Relaxed surfaces of Ge6N7As (P31c)

Miller indices refer to the conventional cell with roughly a = 8.4 Å, c = 6.0 Å. A slab's termination, or an adsorbate's site, needn't be the most stable one. Unless it was free, the lattice is the bulk crystal's, which may come from another functional.

A (10-10) slab (4 As, 24 Ge and 28 N atoms), relaxed in r2SCAN:
56
Lattice="5.9347 0 0 0 8.4341 0 0 0 28.5631" pbc="T T F"
Ge 1.237 6.166 7.037
Ge 4.204 6.289 7.127
As 5.869 1.5 7.833
N 5.676 5.477 7.954
N 2.703 5.814 8.159
N 1.173 2.859 8.366
N 4.492 2.678 8.52
Ge 5.74 3.969 8.986
Ge 2.788 2.666 9.315
Ge 0.861 0.232 9.925
N 2.586 0.976 9.985
Ge 2.678 5.865 10.006
N 4.168 6.842 10.522
N 1.184 6.878 10.506
N 2.738 4.092 10.606
N 5.72 4.236 10.793
Ge 3.865 0.176 11.078
N 5.528 1.021 11.108
Ge 5.662 6.028 11.253
Ge 5.661 2.714 11.884
Ge 2.694 3.757 12.456
N 1.235 2.723 12.926
N 4.206 2.858 12.995
N 5.556 6.259 13.069
As 2.613 8.39 13.058
N 2.563 5.268 13.521
Ge 3.893 6.573 13.817
Ge 3.9 1.511 14.272
Ge 0.932 5.728 14.291
Ge 0.926 2.356 14.747
N 5.53 1.051 15.042
N 2.589 2.042 15.494
As 5.581 4.173 15.505
N 4.203 6.94 15.637
N 1.239 7.075 15.568
Ge 5.661 7.974 16.108
Ge 2.694 6.931 16.679
Ge 2.694 1.811 17.31
Ge 0.897 4.394 17.485
N 2.56 5.238 17.455
N 2.753 0.019 17.77
N 1.201 2.625 18.041
N 5.706 8.309 17.957
N 4.151 2.661 18.057
Ge 5.645 1.648 18.558
Ge 3.828 4.449 18.638
N 5.553 5.193 18.579
Ge 5.756 6.883 19.248
Ge 2.772 8.186 19.577
N 1.524 6.895 20.043
N 4.141 7.076 20.197
N 5.671 1.597 20.404
N 2.709 1.26 20.61
As 2.902 5.717 20.73
Ge 1.237 2.072 21.436
Ge 4.205 1.948 21.526

A (10-10) slab (4 As, 24 Ge and 28 N atoms), relaxed in r2SCAN with the first 26 atoms held:
56
Lattice="5.9347 0 0 0 8.4341 0 0 0 28.4173" pbc="T T F"
N 1.278 2.829 11.577
N 4.246 2.934 11.637
As 2.702 0 11.728
N 5.593 6.216 11.73
N 2.626 5.327 12.243
Ge 3.958 6.614 12.502
Ge 3.958 1.58 12.918
Ge 0.991 5.797 12.973
Ge 0.991 2.396 13.39
N 5.593 1.11 13.648
N 2.626 1.999 14.162
As 5.67 4.217 14.163
N 4.246 7.046 14.315
N 1.278 7.151 14.254
Ge 5.708 8.073 14.756
Ge 2.741 7.02 15.364
Ge 2.741 1.776 15.99
Ge 0.991 4.458 16.126
N 2.626 5.325 16.084
N 4.246 2.671 16.537
N 2.752 0 16.598
N 5.719 0 16.598
N 1.278 2.671 16.659
Ge 3.958 4.458 17.069
N 5.593 5.325 17.111
Ge 5.708 1.776 17.206
N 3.994 3.144 6.862
N 0.989 2.272 7.46
Ge 5.487 3.316 7.715
Ge 2.664 2.859 8.037
Ge 2.673 5.998 8.555
Ge 1.063 0.587 8.701
N 2.777 1.155 8.805
N 1.142 7.088 9.006
N 4.168 6.911 9.185
N 2.638 4.267 9.333
N 5.661 4.261 9.342
N 5.578 1.178 9.71
Ge 3.989 0.232 9.783
Ge 5.679 6.077 9.823
Ge 5.709 2.864 10.567
Ge 2.734 3.87 11.13
Ge 5.694 7.049 17.858
Ge 2.737 8.137 18.448
N 1.235 7.189 18.92
N 4.208 7.176 18.89
N 5.82 1.844 18.98
N 2.84 1.244 19.463
As 3.144 4.212 19.482
Ge 1.385 2.3 19.968
Ge 4.372 2.176 20.081
Ge 4.053 6.351 20.589
Ge 1.145 6.704 20.73
N 5.614 6.02 21.367
N 2.668 6.895 21.562
As 5.927 2.153 21.996

A (10-10) slab (6 As, 36 Ge and 42 N atoms), relaxed in r2SCAN with the first 34 atoms held:
84
Lattice="5.9347 0 0 0 8.4341 0 0 0 35.8672" pbc="T T F"
N 2.626 5.327 13.579
Ge 3.958 6.614 13.838
Ge 3.958 1.58 14.254
Ge 0.991 5.797 14.309
Ge 0.991 2.396 14.726
N 5.593 1.11 14.984
N 2.626 1.999 15.498
As 5.67 4.217 15.499
N 1.278 7.151 15.59
N 4.246 7.046 15.651
Ge 5.708 8.073 16.092
Ge 2.741 7.02 16.7
Ge 2.741 1.776 17.326
N 2.626 5.325 17.42
Ge 0.991 4.458 17.462
N 2.752 0 17.934
N 5.719 0 17.934
N 4.246 2.671 17.873
N 1.278 2.671 17.994
Ge 3.958 4.458 18.405
N 5.593 5.325 18.447
Ge 5.708 1.776 18.541
Ge 5.708 7.02 19.168
Ge 2.741 8.073 19.775
N 1.278 7.046 20.216
N 4.246 7.151 20.277
N 5.593 1.999 20.37
As 2.702 4.217 20.368
N 2.626 1.11 20.883
Ge 3.958 2.396 21.142
Ge 0.991 1.58 21.613
Ge 3.958 5.797 21.558
Ge 0.991 6.614 22.03
N 5.593 5.327 22.288
Ge 1.3 6.225 7.026
Ge 4.267 6.359 7.121
As 5.93 1.571 7.839
N 5.738 5.547 7.948
N 2.764 5.888 8.155
N 1.234 2.932 8.37
N 4.55 2.752 8.523
Ge 5.799 4.043 8.985
Ge 2.848 2.738 9.321
Ge 0.922 0.304 9.929
N 2.648 1.046 9.984
Ge 2.739 5.94 10.001
N 1.243 6.948 10.506
N 4.234 6.91 10.517
N 2.798 4.171 10.611
N 5.779 4.308 10.792
Ge 3.927 0.243 11.075
N 5.587 1.094 11.109
Ge 5.722 6.097 11.256
Ge 5.72 2.787 11.882
Ge 2.751 3.84 12.461
N 1.302 2.792 12.914
N 4.263 2.94 12.994
As 2.689 0.004 13.05
N 5.618 6.312 13.078
As 5.657 0.004 22.817
N 2.651 6.312 22.789
N 1.296 2.94 22.873
N 4.269 2.792 22.953
Ge 5.719 3.84 23.406
Ge 2.753 2.787 23.986
Ge 2.755 6.097 24.611
Ge 0.96 0.243 24.792
N 2.62 1.094 24.758
N 2.812 4.308 25.075
N 5.765 4.171 25.256
N 1.266 6.91 25.351
N 4.211 6.948 25.362
Ge 3.889 0.304 25.938
N 5.615 1.046 25.883
Ge 5.707 5.94 25.866
Ge 5.815 2.738 26.546
Ge 2.831 4.043 26.882
N 1.583 2.752 27.344
N 4.201 2.932 27.497
N 5.731 5.888 27.712
N 2.77 5.547 27.919
As 2.963 1.571 28.029
Ge 1.3 6.359 28.746
Ge 4.267 6.225 28.841
